Relaxed structures from a DFT study of these cases:
- dichlorobis(cyclopentadienyl)hafnium adsorbed on a full inhibitor layer of butanethiol (bound by BuSH + OH* → C4H9S* + H2O; 3.3 per nm²) on amorphous HfO2 with 6.7 OH per nm²
- the reaction [C4H9S]* + HfCp2Cl2 → Cl* + [C4H9S]Hf(C5H5)2Cl (HfCp2Cl2 = dichlorobis(cyclopentadienyl)hafnium) at a full inhibitor layer of butanethiol (bound by BuSH + OH* → C4H9S* + H2O; 3.3 per nm²) on amorphous HfO2 with 6.7 OH per nm²
- the reaction O-H* + HfCp2Cl2 → O-Hf(C5H5)2Cl* + HCl (HfCp2Cl2 = dichlorobis(cyclopentadienyl)hafnium) at a full inhibitor layer of butanethiol (bound by BuSH + OH* → C4H9S* + H2O; 3.3 per nm²) on amorphous HfO2 with 6.7 OH per nm²
- the reaction O-H* + HfCp2Cl2 → O-Hf(C5H5)Cl2* + CpH (HfCp2Cl2 = dichlorobis(cyclopentadienyl)hafnium) at a full inhibitor layer of butanethiol (bound by BuSH + OH* → C4H9S* + H2O; 3.3 per nm²) on amorphous HfO2 with 6.7 OH per nm²
- dichlorobis(cyclopentadienyl)hafnium adsorbed on a full inhibitor layer of butanethiol (bound by BuSH + OH* → C4H9S* + H2O; 3.3 per nm²), less one molecule per cell, on amorphous HfO2 with 6.7 OH per nm²
- the reaction O-H* + HfCp2Cl2 → O-Hf(C5H5)2Cl* + HCl (HfCp2Cl2 = dichlorobis(cyclopentadienyl)hafnium) at a full inhibitor layer of butanethiol (bound by BuSH + OH* → C4H9S* + H2O; 3.3 per nm²), less one molecule per cell, on amorphous HfO2 with 6.7 OH per nm²
- the reaction [C4H9S]* + HfCp2Cl2 → Cl* + [C4H9S]Hf(C5H5)2Cl (HfCp2Cl2 = dichlorobis(cyclopentadienyl)hafnium) at a full inhibitor layer of butanethiol (bound by BuSH + OH* → C4H9S* + H2O; 3.3 per nm²), less one molecule per cell, on amorphous HfO2 with 6.7 OH per nm²
- the reaction O-H* + HfCp2Cl2 → O-Hf(C5H5)Cl2* + CpH (HfCp2Cl2 = dichlorobis(cyclopentadienyl)hafnium) at a full inhibitor layer of butanethiol (bound by BuSH + OH* → C4H9S* + H2O; 3.3 per nm²), less one molecule per cell, on amorphous HfO2 with 6.7 OH per nm²

They can include metastable forms and reference structures, such as a clean host or a free molecule. Learned potentials proposed many of the starting structures, and made any amorphous part.

A slab (C26Cl2H56Hf29O59S4), relaxed in r2SCAN+rVV10 with the first 49 atoms held:
176
Lattice="11.0452 0 0 -0.3012 10.8186 0 0 0 35" pbc="T T F"
H 3.936 6.808 6
O 4.147 7.473 6.655
H 0.503 1.544 7.021
H 2.618 3.776 7.005
O 1.034 0.885 7.479
O 1.971 3.436 7.627
H 6.892 8.544 7.691
O 1.544 9.102 7.869
O 9.528 8.735 8.066
Hf 3.057 7.979 8.209
H 4.377 10.627 8.22
O 2.018 6.307 8.3
O 4.565 9.685 8.311
O 6.901 8.257 8.61
Hf -0.088 9.996 8.559
O 10.165 4.413 8.75
Hf 2.333 1.742 8.914
O 4.261 1.958 8.916
Hf 1.026 4.792 8.981
H 6.879 6.044 8.958
O 9.872 0.572 9.287
O 6.962 5.309 9.578
O 7.571 2.533 9.751
Hf 8.725 8.243 9.782
O 1.72 0.124 9.932
Hf 5.617 9.168 10.042
O 1.548 3.061 10.13
Hf 8.717 4.309 10.109
O 3.958 7.954 10.117
Hf 5.618 2.347 10.356
O 9.403 6.454 10.389
O 10.53 9.066 10.431
O 5.564 0.263 10.567
Hf 8.797 1.012 10.78
O 7.66 9.826 10.836
O 0.983 5.385 10.872
O 5.046 4.194 10.951
O 6.887 7.56 10.973
O 9.74 2.813 11.216
Hf 6.206 5.764 11.69
O 1.466 8.172 11.661
Hf 0.733 10.249 11.7
Hf -0.152 6.857 11.828
Hf 0.517 3.438 11.92
O 7.726 4.499 11.956
O 4.279 2.079 12.061
O 6.846 1.814 12.203
Hf 3.387 7.977 12.179
O 5.192 9.052 12.168
O 9.978 0.193 12.257
O 1.014 1.504 12.354
O 4.183 6.146 12.365
O 10.281 5.035 12.588
O 2.806 10.195 12.585
Hf 5.133 0.312 12.69
Hf 3.98 3.944 12.752
O 9.389 8.126 12.791
Hf 7.374 8.712 12.753
O 2.027 4.164 13.181
O 5.766 4.352 13.531
O 6.85 6.874 13.466
Hf 7.428 3.153 13.603
O 6.653 10.455 13.557
O 0.428 9.9 13.712
O 0.367 6.877 13.905
Hf 10.785 1.069 13.99
O -0.044 3.144 14.233
O 2.963 8.082 14.232
O 8.831 1.752 14.277
O 4.403 0.215 14.635
O 3.801 2.869 14.562
Hf 10.259 5.139 14.567
H 5.726 4.971 14.743
Hf 10.135 8.614 14.739
Hf 2.233 10.11 14.738
O 8.301 4.731 14.79
O 7.916 8.756 14.918
O 1.581 1.17 15.036
O 6.443 1.971 15.04
Hf 1.903 3.339 15.147
Hf 7.893 0.215 15.18
Hf 7.499 6.692 15.371
Hf 1.866 6.865 15.411
O 9.591 10.543 15.371
O 3.221 5.217 15.563
O 5.879 5.513 15.628
O 9.52 6.839 15.631
O 0.793 5.045 15.821
O 0.892 8.621 15.857
Hf 4.629 1.776 16.023
H 9.885 1.94 16.761
O 2.731 2.629 16.935
Hf 4.439 5.587 17.015
H 8.001 3.373 17.08
O 3.047 7.205 17.111
O 5.1 3.52 17.233
Cl 5.976 7.851 17.19
S 3.282 10.426 17.181
H 10.277 4.384 17.251
S 6.784 0.773 17.402
H 6.043 3.554 17.433
H 3.238 8.127 17.368
H 0.411 2.31 17.458
H 2.847 3.295 17.638
C 10.383 2.278 17.677
H 1.494 0.422 17.99
C 8.385 3.748 18.034
C 9.897 3.689 18.002
H 10.541 6.407 18.042
S 7.61 5.405 18.201
H 8.853 8.479 18.206
H 10.363 0.245 18.434
H 1.196 8.827 18.493
C 2.047 10.775 18.475
C 10.148 1.257 18.785
H 7.981 3.122 18.827
C 10.343 6.983 18.933
H 5.595 9.983 18.927
H 10.323 4.015 18.953
C 9.453 8.087 19.015
C 6.399 10.719 18.995
H 2.795 0.699 19.14
H 9.113 1.272 19.13
S 3.066 5.109 19.112
H 7.346 10.195 19.138
C 1.637 9.514 19.22
H 3.624 8.671 19.367
H 3.685 2.798 19.536
H 10.791 1.46 19.646
H 7.063 1.802 19.946
H 0.832 9.786 19.914
C 2.738 8.799 20.002
C 6.448 0.912 20.11
H 5.408 1.254 20.05
H 5.288 6.053 20.06
C 3.39 3.649 20.159
C -0.144 6.774 20.204
H 2.402 7.785 20.229
H 1.289 3.222 20.269
C 9.479 8.567 20.338
H 6.266 8.52 20.393
H 0.566 6.002 20.454
Hf 8.454 6.305 20.464
H 8.925 9.412 20.714
H 4.23 3.866 20.827
C 5.969 6.365 20.838
C 2.131 3.34 20.962
C 6.479 7.67 21.021
C 10.346 7.733 21.092
H 3.599 10.474 21.101
H 2.448 1.233 21.193
C 3.146 9.498 21.291
Cl 9.366 4.277 21.379
H 7.79 0.055 21.549
C 6.745 0.389 21.511
H 1.886 4.207 21.586
H 5.827 10.334 21.733
C 2.247 2.097 21.831
H 3.87 8.901 21.849
C 6.493 5.544 21.856
H 2.279 9.662 21.938
H 0.118 1.718 22.004
H 6.337 4.482 21.962
H 10.578 7.838 22.142
C 7.288 7.662 22.188
H 7.199 2.309 22.399
H 5.498 1.836 22.53
H 3.111 2.192 22.499
C 6.526 1.464 22.567
H 7.804 8.509 22.612
C 0.99 1.833 22.651
C 7.306 6.347 22.694
H 1.088 0.926 23.251
H 0.78 2.665 23.327
H 7.868 6.001 23.549
H 6.707 1.086 23.575

A slab (C12ClH37Hf28O59S3), relaxed in r2SCAN+rVV10 with the first 49 atoms held:
140
Lattice="11.0452 0 0 -0.3012 10.8186 0 0 0 35" pbc="T T F"
H 3.936 6.808 6
O 4.147 7.473 6.655
H 0.503 1.544 7.021
H 2.618 3.776 7.005
O 1.034 0.885 7.479
O 1.971 3.436 7.627
H 6.892 8.544 7.691
O 1.544 9.102 7.869
O 9.528 8.735 8.066
Hf 3.057 7.979 8.209
H 4.377 10.627 8.22
O 2.018 6.307 8.3
O 4.565 9.685 8.311
O 6.901 8.257 8.61
Hf -0.088 9.996 8.559
O 10.165 4.413 8.75
Hf 2.333 1.742 8.914
O 4.261 1.958 8.916
Hf 1.026 4.792 8.981
H 6.879 6.044 8.958
O 9.872 0.572 9.287
O 6.962 5.309 9.578
O 7.571 2.533 9.751
Hf 8.725 8.243 9.782
O 1.72 0.124 9.932
Hf 5.617 9.168 10.042
O 1.548 3.061 10.13
Hf 8.717 4.309 10.109
O 3.958 7.954 10.117
Hf 5.618 2.347 10.356
O 9.403 6.454 10.389
O 10.53 9.066 10.431
O 5.564 0.263 10.567
Hf 8.797 1.012 10.78
O 7.66 9.826 10.836
O 0.983 5.385 10.872
O 5.046 4.194 10.951
O 6.887 7.56 10.973
O 9.74 2.813 11.216
Hf 6.206 5.764 11.69
O 1.466 8.172 11.661
Hf 0.733 10.249 11.7
Hf -0.152 6.857 11.828
Hf 0.517 3.438 11.92
O 7.726 4.499 11.956
O 4.279 2.079 12.061
O 6.846 1.814 12.203
Hf 3.387 7.977 12.179
O 5.192 9.052 12.168
O 9.967 0.188 12.26
O 1.006 1.499 12.356
O 4.185 6.155 12.366
O 10.281 5.034 12.608
O 2.804 10.183 12.593
Hf 5.135 0.318 12.684
Hf 7.383 8.719 12.733
Hf 4.023 3.96 12.798
O 9.398 8.124 12.795
O 2.042 4.137 13.184
O 6.848 6.863 13.396
O 6.663 10.446 13.539
Hf 7.377 3.187 13.599
O 5.772 4.399 13.609
O 0.427 9.896 13.714
O 0.388 6.851 13.91
Hf 10.775 1.072 13.989
O -0.029 3.142 14.25
O 8.839 1.801 14.282
O 3.03 8.057 14.268
O 3.792 2.78 14.535
O 4.418 0.163 14.644
Hf 10.273 5.125 14.592
Hf 10.128 8.612 14.743
Hf 2.229 10.09 14.745
O 8.272 4.745 14.806
O 7.89 8.694 14.916
O 1.573 1.167 15.05
O 6.453 1.92 15.021
Hf 1.925 3.318 15.139
H 4.875 7.399 15.067
Hf 7.873 0.267 15.153
Hf 7.497 6.652 15.262
O 9.568 10.535 15.344
O 3.285 5.212 15.442
Hf 1.867 6.835 15.422
O 9.509 6.832 15.603
O 0.816 5.024 15.842
O 5.459 7.038 15.76
O 0.904 8.598 15.837
Hf 4.635 1.72 15.994
O 5.374 3.624 16.808
O 2.874 2.708 16.935
H 6.332 3.612 16.927
Hf 4.516 5.541 16.903
O 3.015 7.073 17.172
S 3.072 10.448 17.227
H 1.068 0.282 17.359
S 6.749 0.485 17.415
H 3.088 7.946 17.589
H 5.593 9.066 17.637
H 2.947 3.303 17.712
Cl 7.074 5.92 17.702
C 1.819 0.052 18.115
H 7.298 9.173 18.099
C 6.32 9.65 18.204
H 0.873 8.851 18.42
H 2.015 0.969 18.67
C 1.043 9.747 19.023
H 4.669 2.736 19.239
S 3.645 4.94 19.172
H 0.062 10.047 19.416
C 5.924 9.741 19.665
H 4.96 10.257 19.74
C 4.763 3.642 19.846
H 5.796 3.985 19.755
H 5.079 7.759 19.764
H 2.927 9.063 19.822
H 6.778 7.833 20.172
C 1.965 9.43 20.198
H 6.653 10.354 20.206
C 5.825 8.358 20.3
H 3.06 0.598 20.616
H 1.531 8.604 20.768
C 2.197 10.624 21.116
H 5.262 1.354 21.26
C 4.428 3.338 21.296
H 1.548 0.234 21.447
H 3.382 3.022 21.369
H 6.377 2.581 21.816
C 5.462 8.416 21.776
C 5.333 2.255 21.877
H 4.513 4.253 21.891
H 4.508 8.927 21.924
H 2.76 10.342 22.007
H 5.371 7.416 22.202
H 6.219 8.96 22.347
C 4.976 1.92 23.319
H 3.942 1.577 23.391
H 5.618 1.134 23.719
H 5.079 2.797 23.961

A molecule (C14ClH19HfS), relaxed in r2SCAN+rVV10:
36
C14ClH19HfS
C 1.302 -3.041 -4.2
C 1.052 -1.917 -3.205
C 1.695 -2.185 -1.851
C 1.481 -1.072 -0.834
S -0.284 -0.954 -0.353
H 0.839 -2.832 -5.166
H 2.371 -3.189 -4.368
H 0.893 -3.984 -3.833
H -0.023 -1.771 -3.068
H 1.442 -0.973 -3.604
H 1.315 -3.127 -1.441
H 2.776 -2.317 -1.984
H 1.814 -0.119 -1.253
H 2.058 -1.263 0.073
Hf -0.448 0.662 1.489
C 1.148 2.547 1.992
C 1.623 1.926 0.81
C 0.672 2.145 -0.209
C -0.404 2.872 0.345
C -0.1 3.131 1.708
H 1.639 2.53 2.951
H 2.54 1.365 0.72
H 0.73 1.795 -1.227
H -1.286 3.194 -0.187
H -0.72 3.675 2.404
C -2.142 -0.281 3.088
C -2.333 1.121 3.019
C -2.806 1.431 1.718
C -2.865 0.233 0.978
C -2.456 -0.828 1.831
H -1.763 -0.824 3.937
H -2.173 1.822 3.823
H -3.065 2.414 1.359
H -3.164 0.133 -0.054
H -2.375 -1.865 1.551
Cl 1.017 -0.455 3.039

A slab (C22Cl2H48Hf29O60S3), relaxed in r2SCAN+rVV10 with the first 49 atoms held:
164
Lattice="11.0452 0 0 -0.3012 10.8186 0 0 0 32.5" pbc="T T F"
H 3.936 6.808 6
O 4.147 7.473 6.655
H 0.503 1.544 7.021
H 2.618 3.776 7.005
O 1.034 0.885 7.479
O 1.971 3.436 7.627
H 6.892 8.544 7.691
O 1.544 9.102 7.869
O 9.528 8.735 8.066
Hf 3.057 7.979 8.209
H 4.377 10.627 8.22
O 2.018 6.307 8.3
O 4.565 9.685 8.312
O 6.901 8.257 8.61
Hf -0.088 9.996 8.559
O 10.165 4.413 8.75
Hf 2.333 1.742 8.914
O 4.261 1.958 8.916
Hf 1.026 4.792 8.981
H 6.879 6.044 8.958
O 9.872 0.572 9.287
O 6.962 5.309 9.578
O 7.571 2.533 9.751
Hf 8.725 8.243 9.782
O 1.72 0.124 9.932
Hf 5.617 9.168 10.042
O 1.548 3.061 10.13
Hf 8.717 4.309 10.109
O 3.958 7.954 10.117
Hf 5.618 2.347 10.356
O 9.403 6.454 10.389
O 10.53 9.066 10.431
O 5.564 0.263 10.567
Hf 8.797 1.012 10.78
O 7.66 9.826 10.836
O 0.983 5.385 10.872
O 5.046 4.194 10.951
O 6.887 7.56 10.973
O 9.74 2.813 11.216
Hf 6.206 5.764 11.69
O 1.466 8.172 11.661
Hf 0.733 10.249 11.7
Hf -0.152 6.857 11.828
Hf 0.517 3.438 11.92
O 7.726 4.499 11.956
O 4.279 2.079 12.061
O 6.846 1.814 12.203
Hf 3.387 7.977 12.179
O 5.192 9.052 12.168
O 9.97 0.191 12.26
O 1.008 1.5 12.363
O 4.183 6.153 12.36
O 10.285 5.031 12.618
O 2.802 10.184 12.59
Hf 5.137 0.317 12.679
Hf 7.383 8.716 12.736
Hf 4.023 3.963 12.803
O 9.401 8.121 12.798
O 2.038 4.118 13.184
O 6.843 6.866 13.391
O 6.662 10.448 13.54
Hf 7.386 3.188 13.59
O 5.778 4.392 13.609
O 0.424 9.895 13.711
O 0.391 6.85 13.917
Hf 10.785 1.072 13.997
O 8.845 1.796 14.277
O -0.023 3.14 14.275
O 3.025 8.061 14.26
O 3.798 2.778 14.537
O 4.424 0.172 14.634
Hf 10.279 5.126 14.603
Hf 10.133 8.606 14.749
Hf 2.227 10.091 14.735
O 8.27 4.746 14.813
O 7.897 8.699 14.917
O 6.467 1.933 15.031
O 1.582 1.158 15.072
Hf 1.935 3.319 15.15
H 4.874 7.446 15.069
Hf 7.89 0.261 15.151
Hf 7.493 6.652 15.268
O 9.576 10.534 15.348
O 3.277 5.21 15.387
Hf 1.878 6.836 15.428
O 9.513 6.828 15.613
O 5.451 7.036 15.738
O 0.913 8.613 15.838
O 0.82 5.027 15.864
Hf 4.651 1.722 15.989
H 6.349 3.612 16.714
O 5.392 3.608 16.839
Hf 4.486 5.517 16.902
O 2.893 2.663 16.954
H 8.336 3.595 17.128
O 3.048 7.125 17.156
S 3.262 10.333 17.15
H 10.05 1.723 17.291
S 6.847 0.606 17.427
H 3.259 8.057 17.36
H 9.555 4.759 17.643
H 3.05 3.312 17.677
H 0.236 2.87 17.85
S 6.893 6.199 17.806
H 7.02 9.104 17.878
C 8.773 4.082 18.008
H 1.684 0.625 18.097
C 10.461 2.22 18.174
H 1.274 9.682 18.268
C 1.936 10.546 18.376
O 3.523 4.813 18.509
C 6.586 9.918 18.463
H 5.546 9.658 18.665
H 10.882 1.439 18.809
C 7.726 4.88 18.759
C 9.393 3.018 18.902
H 2.779 5.326 18.851
H 6.938 4.225 19.14
H 8.606 2.345 19.256
H 8.374 10.529 19.475
H 8.191 5.382 19.611
Cl 0.497 5.943 19.558
C 7.383 10.143 19.739
H 1.466 3.166 19.837
H 9.828 3.508 19.782
C 2.497 10.646 19.786
H 3.357 0.765 19.89
H 8.101 8.13 19.986
H 3.212 9.832 19.956
H 5.63 7.891 20.185
H 7.192 0.101 20.336
H 0.935 0.499 20.64
C 7.538 8.869 20.571
H 3.735 4.139 20.814
H 0.922 9.589 20.769
C 1.406 10.568 20.848
C 1.678 3.332 20.881
C 6.217 8.264 21.026
C 2.884 3.837 21.404
H 8.15 9.105 21.448
H 10.412 8.201 21.475
H 9.028 5.914 21.56
H 5.607 9.001 21.556
H 6.376 7.422 21.703
H 10.814 2.755 21.878
Hf 1.122 5.587 21.858
Cl 3.039 7.023 21.857
C 0.776 3.135 21.956
C 10.497 7.445 22.239
H 2.744 0.921 22.345
C 9.771 6.227 22.276
C 1.951 10.768 22.255
H 2.684 9.993 22.495
C 2.742 3.933 22.812
H 1.158 10.731 23.005
C 1.452 3.482 23.155
C 0.327 7.464 23.34
C 10.203 5.495 23.398
H 3.488 4.307 23.497
H 1.038 8.241 23.568
H 9.838 4.526 23.7
C 0.172 6.248 24.048
H 1.043 3.426 24.152
H 0.71 5.959 24.938

A slab (C22Cl2H48Hf29O60S3), relaxed in r2SCAN+rVV10 with the first 49 atoms held:
164
Lattice="11.0452 0 0 -0.3012 10.8186 0 0 0 32.5" pbc="T T F"
H 3.936 6.808 6
O 4.147 7.473 6.655
H 0.503 1.544 7.021
H 2.618 3.776 7.005
O 1.034 0.885 7.479
O 1.971 3.436 7.627
H 6.892 8.544 7.691
O 1.544 9.102 7.869
O 9.528 8.735 8.066
Hf 3.057 7.979 8.209
H 4.377 10.627 8.22
O 2.018 6.307 8.3
O 4.565 9.685 8.312
O 6.901 8.257 8.61
Hf -0.088 9.996 8.559
O 10.165 4.413 8.75
Hf 2.333 1.742 8.914
O 4.261 1.958 8.916
Hf 1.026 4.792 8.981
H 6.879 6.044 8.958
O 9.872 0.572 9.287
O 6.962 5.309 9.578
O 7.571 2.533 9.751
Hf 8.725 8.243 9.782
O 1.72 0.124 9.932
Hf 5.617 9.168 10.042
O 1.548 3.061 10.13
Hf 8.717 4.309 10.109
O 3.958 7.954 10.117
Hf 5.618 2.347 10.356
O 9.403 6.454 10.389
O 10.53 9.066 10.431
O 5.564 0.263 10.567
Hf 8.797 1.012 10.78
O 7.66 9.826 10.836
O 0.983 5.385 10.872
O 5.046 4.194 10.951
O 6.887 7.56 10.973
O 9.74 2.813 11.216
Hf 6.206 5.764 11.69
O 1.466 8.172 11.661
Hf 0.733 10.249 11.7
Hf -0.152 6.857 11.828
Hf 0.517 3.438 11.92
O 7.726 4.499 11.956
O 4.279 2.079 12.061
O 6.846 1.814 12.203
Hf 3.387 7.977 12.179
O 5.192 9.052 12.168
O 9.966 0.189 12.263
O 1.004 1.5 12.359
O 4.177 6.15 12.358
O 10.283 5.031 12.609
O 2.801 10.186 12.589
Hf 5.13 0.315 12.681
Hf 7.377 8.717 12.735
Hf 4.024 3.962 12.805
O 9.398 8.116 12.798
O 2.038 4.126 13.185
O 6.816 6.874 13.397
O 6.66 10.449 13.538
Hf 7.381 3.182 13.597
O 5.775 4.388 13.619
O 0.427 9.897 13.711
O 0.401 6.844 13.905
Hf 10.777 1.073 13.995
O 8.84 1.797 14.285
O -0.027 3.142 14.267
O 3.043 8.07 14.265
O 3.79 2.76 14.534
O 4.423 0.143 14.644
Hf 10.284 5.128 14.591
Hf 10.136 8.61 14.741
Hf 2.226 10.081 14.744
O 8.28 4.752 14.796
O 7.899 8.709 14.913
O 6.461 1.919 15.047
O 1.576 1.163 15.063
Hf 1.932 3.313 15.144
Hf 7.882 0.252 15.155
H 4.891 7.548 15.197
Hf 7.502 6.667 15.267
O 3.309 5.211 15.39
Hf 1.895 6.822 15.409
O 9.58 10.534 15.351
O 9.521 6.833 15.602
O 5.476 7.095 15.831
O 0.919 8.595 15.819
O 0.828 5.026 15.856
Hf 4.622 1.696 15.994
H 6.317 3.541 16.708
O 5.361 3.562 16.833
O 2.87 2.697 16.947
Hf 4.534 5.504 16.893
H 8.242 3.964 16.99
O 3.022 7.09 17.162
S 3.087 10.427 17.243
H 1.171 0.497 17.446
S 6.771 0.456 17.419
H 3.133 8.01 17.464
H 10.389 2.997 17.749
H 3.011 3.31 17.696
S 7.072 5.934 17.727
H 5.583 9.09 17.84
C 8.053 4.404 17.974
H 7.335 9.138 18.092
C 1.869 0.065 18.166
H 9.948 5.416 18.157
H 0.731 8.911 18.187
C 6.395 9.66 18.291
H 7.44 3.719 18.555
O 3.656 4.846 18.568
C 9.369 4.649 18.685
C 10.174 3.355 18.767
H 2.157 0.853 18.863
C 0.943 9.712 18.9
H 10.028 10.598 18.874
H 1.055 4.288 19.04
H 2.989 5.404 18.976
H 9.564 2.578 19.241
H 4.691 7.527 19.215
C 0.428 3.54 19.531
H 9.685 8.207 19.506
H 1.001 2.614 19.59
H 1.65 9.311 19.637
C 10.697 10.125 19.604
H 3.982 2.322 19.73
H 9.172 5.03 19.693
H 6.596 1.99 19.829
C 6.198 9.848 19.785
H 5.291 10.439 19.957
H 5.473 4.411 20.155
H 7.031 10.438 20.182
C 4.802 7.774 20.273
H 6.951 7.887 20.273
C 9.992 8.942 20.256
H 0.177 0.072 20.357
C 6.1 8.523 20.541
H 0.237 3.876 20.554
H 3.934 8.374 20.562
C 3.6 2.267 20.739
C 6.762 2.661 20.66
C 6.177 3.946 20.831
H 4.762 6.833 20.828
H 9.1 9.254 20.803
H 10.651 8.434 20.965
H 3.666 0.094 21.204
H 3.23 4.411 21.23
C 3.422 1.1 21.508
C 3.21 3.377 21.537
H 6.181 8.733 21.61
C 7.632 2.432 21.755
H 8.204 1.534 21.928
C 6.648 4.474 22.05
H 6.359 5.416 22.492
Hf 5.248 2.458 22.592
C 7.547 3.535 22.622
C 2.92 1.48 22.779
C 2.768 2.881 22.783
Cl 5.955 0.26 23.253
H 2.729 0.817 23.608
H 2.435 3.477 23.617
H 8.038 3.635 23.577
Cl 5.125 3.474 24.749

A slab (C22Cl2H48Hf29O60S3), relaxed in r2SCAN+rVV10 with the first 49 atoms held:
164
Lattice="11.0452 0 0 -0.3012 10.8186 0 0 0 32.5" pbc="T T F"
H 3.936 6.808 6
O 4.147 7.473 6.655
H 0.503 1.544 7.021
H 2.618 3.776 7.005
O 1.034 0.885 7.479
O 1.971 3.436 7.627
H 6.892 8.544 7.691
O 1.544 9.102 7.869
O 9.528 8.735 8.066
Hf 3.057 7.979 8.209
H 4.377 10.627 8.22
O 2.018 6.307 8.3
O 4.565 9.685 8.312
O 6.901 8.257 8.61
Hf -0.088 9.996 8.559
O 10.165 4.413 8.75
Hf 2.333 1.742 8.914
O 4.261 1.958 8.916
Hf 1.026 4.792 8.981
H 6.879 6.044 8.958
O 9.872 0.572 9.287
O 6.962 5.309 9.578
O 7.571 2.533 9.751
Hf 8.725 8.243 9.782
O 1.72 0.124 9.932
Hf 5.617 9.168 10.042
O 1.548 3.061 10.13
Hf 8.717 4.309 10.109
O 3.958 7.954 10.117
Hf 5.618 2.347 10.356
O 9.403 6.454 10.389
O 10.53 9.066 10.431
O 5.564 0.263 10.567
Hf 8.797 1.012 10.78
O 7.66 9.826 10.836
O 0.983 5.385 10.872
O 5.046 4.194 10.951
O 6.887 7.56 10.973
O 9.74 2.813 11.216
Hf 6.206 5.764 11.69
O 1.466 8.172 11.661
Hf 0.733 10.249 11.7
Hf -0.152 6.857 11.828
Hf 0.517 3.438 11.92
O 7.726 4.499 11.956
O 4.279 2.079 12.061
O 6.846 1.814 12.203
Hf 3.387 7.977 12.179
O 5.192 9.052 12.168
O 9.968 0.188 12.262
O 1.004 1.5 12.359
O 4.178 6.15 12.357
O 10.282 5.031 12.613
O 2.802 10.185 12.59
Hf 5.134 0.316 12.681
Hf 7.379 8.716 12.734
Hf 4.025 3.962 12.802
O 9.398 8.115 12.798
O 2.04 4.124 13.183
O 6.819 6.873 13.392
O 6.662 10.448 13.538
Hf 7.382 3.183 13.599
O 5.776 4.39 13.617
O 0.428 9.895 13.712
O 0.399 6.845 13.911
Hf 10.778 1.072 13.993
O 8.841 1.795 14.283
O -0.027 3.142 14.268
O 3.036 8.067 14.267
O 3.798 2.768 14.534
O 4.422 0.152 14.641
Hf 10.28 5.126 14.596
Hf 10.134 8.608 14.744
Hf 2.229 10.084 14.74
O 8.278 4.741 14.82
O 7.899 8.705 14.912
O 6.461 1.918 15.039
O 1.58 1.165 15.054
Hf 1.934 3.314 15.14
H 4.868 7.491 15.137
Hf 7.883 0.251 15.155
Hf 7.496 6.663 15.264
O 3.299 5.21 15.392
Hf 1.886 6.828 15.418
O 9.58 10.534 15.351
O 9.517 6.83 15.607
O 5.453 7.061 15.786
O 0.913 8.596 15.833
O 0.824 5.025 15.862
Hf 4.632 1.704 15.991
H 6.35 3.569 16.772
O 2.881 2.699 16.94
O 5.39 3.568 16.857
Hf 4.52 5.496 16.893
O 3.028 7.096 17.171
S 3.077 10.432 17.232
H 1.07 0.265 17.382
S 6.771 0.462 17.416
H 8.554 4.254 17.375
H 3.148 8.021 17.451
H 3.026 3.331 17.674
S 7.015 6.075 17.734
H 7.14 9.007 17.828
C 1.834 0.038 18.128
H 5.414 9.261 18.108
H 9.835 6.264 18.229
C 8.243 4.821 18.258
C 6.407 9.671 18.292
H 10.919 4.037 18.417
O 3.587 4.824 18.537
H 0.825 8.861 18.467
H 2.038 0.955 18.682
H 2.874 5.351 18.909
C 9.429 5.51 18.914
H 7.751 4.141 18.953
C 1.076 9.749 19.058
H 10.117 10.518 19.2
C 10.532 4.539 19.312
H 5.929 2.428 19.428
H 1.021 6.065 19.393
H 4.754 7.699 19.591
H 1.892 9.468 19.734
H 9.074 6.045 19.802
C 6.691 9.828 19.777
C -0.131 10.19 19.881
H 7.708 10.212 19.902
H 3.341 3.031 20.014
H 10.122 3.758 19.962
C 0.62 5.265 20.026
H 4.132 0.464 20.052
H 7.194 7.763 20.147
H 10.063 8.225 20.21
H 6.02 10.583 20.199
C 6.269 2.888 20.344
H 1.427 4.578 20.29
H 0.448 0.249 20.477
H 4.987 4.704 20.486
C 5.096 8.008 20.583
C 6.529 8.527 20.562
C 3.238 2.348 20.846
C 10.396 9.087 20.793
C 3.674 0.998 20.874
C 5.771 4.096 20.912
H 0.268 5.735 20.948
H 4.412 8.78 20.945
H 7.865 1.505 21.035
C 7.305 2.415 21.176
H 5.001 7.143 21.242
H 9.555 9.424 21.402
H 0.135 8.745 21.474
H 6.856 8.712 21.589
C 3.355 0.466 22.148
C 2.702 2.656 22.114
C 6.507 4.355 22.087
C 7.439 3.308 22.266
Hf 5.144 2.244 22.449
H 2.325 3.616 22.434
H 3.278 10.288 22.493
H 6.346 5.176 22.767
C 2.771 1.488 22.917
H 8.107 3.189 23.106
Cl 6.276 0.289 23.257
H 2.472 1.414 23.95
Cl 4.809 3.366 24.529
